Relaxed crystal structures

Ce2V2C3 (C2/m), relaxed in r2SCAN:
{"group": "C2/m", "cell": {"a": 12, "b": 3.314, "c": 5.613, "beta": 116.51}, "sites": [["Ce", "4i", 0.4005, 0, 0.2027], ["V", "4i", 0.1615, 0, 0.3214], ["C", "2a", 0, 0, 0], ["C", "4i", 0.2506, 0, 0.7244]]}

Ti2VAlC2 (P63/mmc), relaxed in r2SCAN:
{"group": "P6_3/mmc", "cell": {"a": 3.03, "c": 18.228}, "sites": [["V", "2a", 0, 0, 0], ["Al", "2b", 0, 0, 0.25], ["Ti", "4f", "1/3", "2/3", 0.1251], ["C", "4f", "1/3", "2/3", 0.5655]]}

ScVC2 (P63/mmc), relaxed in r2SCAN:
{"group": "P6_3/mmc", "cell": {"a": 3.278, "c": 9.115}, "sites": [["Sc", "2a", 0, 0, 0], ["V", "2d", "2/3", "1/3", 0.25], ["C", "4f", "1/3", "2/3", 0.1628]]}

V4Be2C5 (P-3m1), relaxed in r2SCAN:
{"group": "P-3m1", "cell": {"a": 2.952, "c": 12.103}, "sites": [["C", "1a", 0, 0, 0], ["V", "2d", "1/3", "2/3", 0.1021], ["C", "2d", "2/3", "1/3", 0.1965], ["V", "2c", 0, 0, 0.2913], ["C", "2d", "1/3", "2/3", 0.3998], ["Be", "2d", "2/3", "1/3", 0.4449]]}

V2BeC2 (R-3m), relaxed in r2SCAN:
{"group": "R-3m", "cell": {"a": 2.943, "c": 35.311}, "sites": [["Be", "6c", 0, 0, 0.3523], ["C", "6c", 0, 0, 0.7012], ["V", "6c", 0, 0, 0.071], ["C", "6c", 0, 0, 0.4385], ["V", "6c", 0, 0, 0.8013]]}

V2BeC2 (P-3m1), relaxed in r2SCAN:
{"group": "P-3m1", "cell": {"a": 2.944, "c": 11.818}, "sites": [["V", "2d", "1/3", "2/3", 0.0991], ["C", "2d", "2/3", "1/3", 0.1854], ["V", "2c", 0, 0, 0.2876], ["C", "2d", "1/3", "2/3", 0.3968], ["Be", "2d", "2/3", "1/3", 0.4434]]}

VCuBe4 (F-43m), relaxed in r2SCAN:
{"group": "F-43m", "cell": {"a": 6.142}, "sites": [["V", "4a", 0, 0, 0], ["Cu", "4c", 0.25, 0.25, 0.25], ["Be", "16e", 0.6259, 0.6259, 0.6259]]}

V2Re2NiBe7 (P-3m1), relaxed in r2SCAN:
{"group": "P-3m1", "cell": {"a": 4.373, "c": 7.143}, "sites": [["V", "2d", "1/3", "2/3", 0.0721], ["Re", "2d", "1/3", "2/3", 0.4352], ["Ni", "1a", 0, 0, 0], ["Be", "1b", 0, 0, 0.5], ["Be", "6i", 0.8305, 0.1695, 0.2521]]}

V2FeBe3 (P63/mmc), relaxed in r2SCAN:
{"group": "P6_3/mmc", "cell": {"a": 4.388, "c": 7.492}, "sites": [["V", "4f", "1/3", "2/3", 0.0665], ["Fe", "2a", 0, 0, 0], ["Be", "6h", 0.8316, 0.6632, 0.25]]}

V2OsBe3 (P63/mmc), relaxed in r2SCAN:
{"group": "P6_3/mmc", "cell": {"a": 4.494, "c": 7.596}, "sites": [["V", "4f", "1/3", "2/3", 0.0494], ["Os", "2a", 0, 0, 0], ["Be", "6h", 0.829, 0.658, 0.25]]}

ScVC2 (P-6m2), relaxed in LDA:
{"group": "P-6m2", "cell": {"a": 3.224, "c": 4.515}, "sites": [["Sc", "1a", 0, 0, 0], ["V", "1f", "2/3", "1/3", 0.5], ["C", "2h", "1/3", "2/3", 0.3252]]}

ScVC2 (P-6m2), relaxed in r2SCAN:
{"group": "P-6m2", "cell": {"a": 3.274, "c": 4.59}, "sites": [["Sc", "1a", 0, 0, 0], ["V", "1f", "2/3", "1/3", 0.5], ["C", "2h", "1/3", "2/3", 0.3276]]}

VCuBe4 (P-3m1), relaxed in r2SCAN:
{"group": "P-3m1", "cell": {"a": 4.281, "c": 7.017}, "sites": [["V", "2d", "1/3", "2/3", 0.0534], ["Cu", "2d", "1/3", "2/3", 0.4341], ["Be", "1a", 0, 0, 0], ["Be", "1b", 0, 0, 0.5], ["Be", "6i", 0.8314, 0.1686, 0.2539]]}

VCuBe4 (R-3m), relaxed in r2SCAN:
{"group": "R-3m", "cell": {"a": 4.296, "c": 20.91}, "sites": [["V", "6c", 0, 0, 0.3141], ["Cu", "6c", 0, 0, 0.1868], ["Be", "3a", 0, 0, 0], ["Be", "3b", 0, 0, 0.5], ["Be", "18h", 0.1678, 0.8322, 0.0835]]}

VCuBe4 (P-3m1), relaxed in LDA:
{"group": "P-3m1", "cell": {"a": 4.218, "c": 6.883}, "sites": [["V", "2d", "1/3", "2/3", 0.0564], ["Cu", "2d", "1/3", "2/3", 0.4347], ["Be", "1a", 0, 0, 0], ["Be", "1b", 0, 0, 0.5], ["Be", "6i", 0.8312, 0.1688, 0.2521]]}

VCuBe4 (P3m1), relaxed in LDA:
{"group": "P3m1", "cell": {"a": 4.241, "c": 6.964}, "sites": [["V", "1b", "1/3", "2/3", 0.056], ["V", "1c", "2/3", "1/3", 0.9426], ["Cu", "1b", "1/3", "2/3", 0.4299], ["Be", "1c", "2/3", "1/3", 0.5718], ["Be", "1a", 0, 0, -0.0022], ["Cu", "1a", 0, 0, 0.5], ["Be", "3d", 0.8305, 0.1695, 0.2447], ["Be", "3d", 0.1702, 0.8298, 0.7526]]}

VAuBe4 (P-3m1), relaxed in r2SCAN:
{"group": "P-3m1", "cell": {"a": 4.394, "c": 7.354}, "sites": [["V", "2d", "1/3", "2/3", 0.0491], ["Au", "2d", "1/3", "2/3", 0.414], ["Be", "1a", 0, 0, 0], ["Be", "1b", 0, 0, 0.5], ["Be", "6i", 0.8324, 0.1676, 0.2388]]}

V2BeC2 (P63/mmc), relaxed in LDA:
{"group": "P6_3/mmc", "cell": {"a": 2.976, "c": 10.47}, "sites": [["C", "2a", 0, 0, 0], ["V", "4f", "1/3", "2/3", 0.1008], ["Be", "2b", 0, 0, 0.25], ["C", "2d", "2/3", "1/3", 0.25]]}

Ti2V2BeC4 (P3m1), relaxed in LDA:
{"group": "P3m1", "cell": {"a": 2.964, "c": 10.28}, "sites": [["Be", "1b", "1/3", "2/3", 0], ["C", "1c", "2/3", "1/3", 0], ["V", "1a", 0, 0, 0.1467], ["C", "1c", "2/3", "1/3", 0.2587], ["Ti", "1b", "1/3", "2/3", 0.3813], ["C", "1a", 0, 0, 0.5012], ["Ti", "1c", "2/3", "1/3", 0.6234], ["C", "1b", "1/3", "2/3", 0.7441], ["V", "1a", 0, 0, 0.8519]]}

Ti2V2BeC4 (P3m1), relaxed in r2SCAN:
{"group": "P3m1", "cell": {"a": 3.004, "c": 10.469}, "sites": [["Be", "1b", "1/3", "2/3", 0], ["C", "1c", "2/3", "1/3", -0.0018], ["V", "1a", 0, 0, 0.1473], ["C", "1c", "2/3", "1/3", 0.259], ["Ti", "1b", "1/3", "2/3", 0.3816], ["C", "1a", 0, 0, 0.5008], ["Ti", "1c", "2/3", "1/3", 0.623], ["C", "1b", "1/3", "2/3", 0.7433], ["V", "1a", 0, 0, 0.8507]]}
